Relaxed surfaces of BaLaY4O8 (Pmn21)

Miller indices refer to the conventional cell with roughly a = 3.4 Å, b = 10.2 Å, c = 12.0 Å. A slab's termination, or an adsorbate's site, needn't be the most stable one. Unless it was free, the lattice is the bulk crystal's, which may come from another functional.

A (010) slab (8 Ba, 8 La, 64 O and 32 Y atoms), relaxed in PBEsol:
112
Lattice="6.7934 0 0 0 11.9813 0 0 0 36.0157" pbc="T T F"
Ba 1.742 10.879 7.699
Ba 6.593 4.169 7.926
O 1.678 1.379 8.319
O 5.229 2.151 8.511
O 1.582 5.756 9.331
O 5.184 5.772 9.303
Y 3.465 1.488 9.569
Y 0.023 1.294 9.713
Y 3.376 7.121 9.651
O 0.114 11.032 9.686
O 3.302 11.164 9.67
Y 0.016 7.301 9.752
O 5.035 8.366 10.522
O 1.756 8.404 10.57
O 0.021 3.305 10.775
O 3.379 3.244 10.94
Y 5.071 10.582 10.889
Y 5.089 4.625 11.229
Y 1.717 10.668 11.206
O 5.098 0.84 11.284
Y 1.693 4.644 11.25
O 1.666 0.924 11.388
O 3.402 6.168 11.728
O 6.784 6.192 11.814
O 6.762 9.824 12.525
O 3.445 9.861 12.533
La 3.391 1.824 12.945
La 1.707 7.85 12.905
La 5.09 7.881 12.893
La 6.786 1.833 12.987
O 5.102 3.786 13.334
O 1.688 3.761 13.352
O 1.692 0.243 14.183
O 5.104 0.285 14.203
Y 0.001 4.701 14.613
Y 3.394 4.673 14.627
O 3.406 6.937 14.63
Y 3.407 10.689 14.614
Y 6.787 10.679 14.607
O 6.787 6.955 14.65
O 1.705 9.329 15.139
O 5.092 9.335 15.161
O 0.001 2.572 15.529
O 3.394 2.575 15.547
O 1.697 5.111 16.136
O 5.096 5.105 16.136
Y 1.698 1.305 16.232
Y 5.095 1.311 16.237
Y 1.699 7.324 16.204
Y 5.095 7.32 16.202
O 0.001 11.751 16.629
O 3.396 11.756 16.631
O 3.396 7.946 17.602
O 0.002 7.951 17.595
Ba 0 4.201 18.016
Ba 3.396 4.201 18.021
Ba 1.699 10.192 17.995
Ba 5.096 10.192 17.999
O 1.699 1.956 18.413
O 5.093 1.961 18.421
O 1.699 5.766 19.385
O 5.094 5.76 19.387
Y 0 1.33 19.813
Y 3.396 1.333 19.812
Y 0 7.302 19.778
Y 3.397 7.295 19.784
O 0 11.095 19.88
O 3.398 11.102 19.879
O 1.701 8.565 20.469
O 5.094 8.563 20.487
O 0.003 3.345 20.855
O 3.39 3.338 20.877
O 1.689 0.946 21.386
O 5.101 0.965 21.365
Y 1.689 4.698 21.402
Y 5.101 4.688 21.409
Y 1.701 10.663 21.388
Y 5.094 10.692 21.403
O 3.403 6.234 21.833
O 6.785 6.276 21.813
O 3.407 9.752 22.664
O 6.787 9.777 22.682
La 5.103 7.823 23.028
La 0.005 1.891 23.122
La 3.388 1.859 23.111
La 1.704 7.815 23.071
O 5.127 3.834 23.491
O 1.65 3.87 23.483
O 5.105 0.202 24.202
O 1.693 0.177 24.288
O 3.43 6.914 24.628
O 6.79 6.831 24.732
Y 3.378 4.677 24.81
Y 0.006 10.615 24.786
Y 3.402 10.635 24.765
Y 0.024 4.591 25.127
O 1.716 9.235 25.076
O 5.074 9.295 25.24
O 3.339 2.413 25.446
O 0.06 2.375 25.494
Y 5.079 1.31 26.264
O 4.981 5.041 26.33
O 1.793 5.174 26.345
Y 5.072 7.284 26.302
Y 1.719 1.131 26.365
Y 1.63 7.479 26.447
O 3.513 11.747 26.685
O 6.704 11.763 26.713
O 6.66 8.142 27.505
O 3.417 7.369 27.697
Ba 5.296 10.159 28.09
Ba 3.353 4.888 28.317

A (010) slab with Ba2 beyond the crystal's formula (6 Ba, 4 La, 32 O and 16 Y atoms), relaxed in PBEsol:
58
Lattice="6.7934 0 0 0 11.9813 0 0 0 25.9086" pbc="T T F"
Ba 0.004 4.151 7.822
Ba 3.393 4.158 7.813
Ba 1.71 10.343 7.758
O 1.701 2.325 8.586
O 5.093 2.35 8.598
O 5.092 5.648 9.248
O 1.702 5.608 9.291
O 0.137 11.124 9.607
O 3.263 11.134 9.61
Y 3.4 1.407 9.737
Y 6.791 1.397 9.732
Y 0.013 7.193 9.682
Y 3.382 7.184 9.698
O 1.7 8.435 10.446
O 5.093 8.354 10.432
Y 5.095 10.564 10.843
O 3.408 3.251 11.045
O 6.783 3.254 11.011
Y 1.699 10.682 11.205
O 5.099 0.818 11.254
O 1.694 0.925 11.349
Y 1.69 4.61 11.34
Y 5.104 4.629 11.33
O 0.01 6.225 11.675
O 3.386 6.183 11.713
O 3.449 9.839 12.433
O 6.741 9.857 12.443
La 1.692 7.818 12.864
La 5.1 7.859 12.866
La 3.403 1.828 13.045
La 6.789 1.869 13.043
O 1.646 3.848 13.475
O 5.147 3.867 13.465
O 1.709 0.192 14.196
O 5.085 0.235 14.234
O 3.401 6.916 14.56
Y 3.405 10.601 14.569
Y 6.784 10.62 14.578
Y 3.397 4.691 14.704
O 6.79 6.809 14.654
O 1.688 9.242 14.864
O 5.105 9.245 14.897
Y 0 4.574 15.066
O 0.002 2.363 15.477
O 3.395 2.445 15.462
Y 1.713 1.193 16.211
Y 5.082 1.202 16.226
Y 1.695 7.397 16.172
Y 5.098 7.388 16.176
O 1.832 5.143 16.299
O 4.958 5.133 16.301
O 3.393 11.598 16.617
O 0.003 11.638 16.66
O 0.002 8.341 17.311
O 3.394 8.316 17.322
Ba 1.702 10.149 18.095
Ba 5.091 10.142 18.086
Ba 3.385 4.353 18.151

A (010) slab (2 Ba, 2 La, 16 O and 8 Y atoms), relaxed in PBEsol:
28
Lattice="3.3967 0 0 0 11.9813 0 0 0 25.9057" pbc="T T F"
Ba 0 4.137 7.86
O 1.698 2.349 8.562
O 1.698 5.657 9.254
Y 0 1.377 9.707
Y 0 7.199 9.73
O 0 11.196 9.755
O 1.698 8.379 10.436
Y 1.698 10.615 10.946
O 0 3.285 10.97
O 1.698 0.929 11.342
Y 1.698 4.611 11.335
O 0 6.235 11.686
O 0 9.78 12.487
La 1.698 7.839 12.903
La 0 1.848 13.003
O 1.698 3.789 13.418
O 1.698 0.244 14.219
O 0 6.92 14.564
Y 0 10.602 14.57
O 1.698 9.276 14.936
Y 0 4.624 14.96
O 0 2.388 15.47
Y 1.698 1.209 16.176
O 1.698 5.205 16.151
Y 1.698 7.367 16.198
O 0 11.647 16.651
O 0 8.339 17.343
Ba 1.698 10.127 18.046
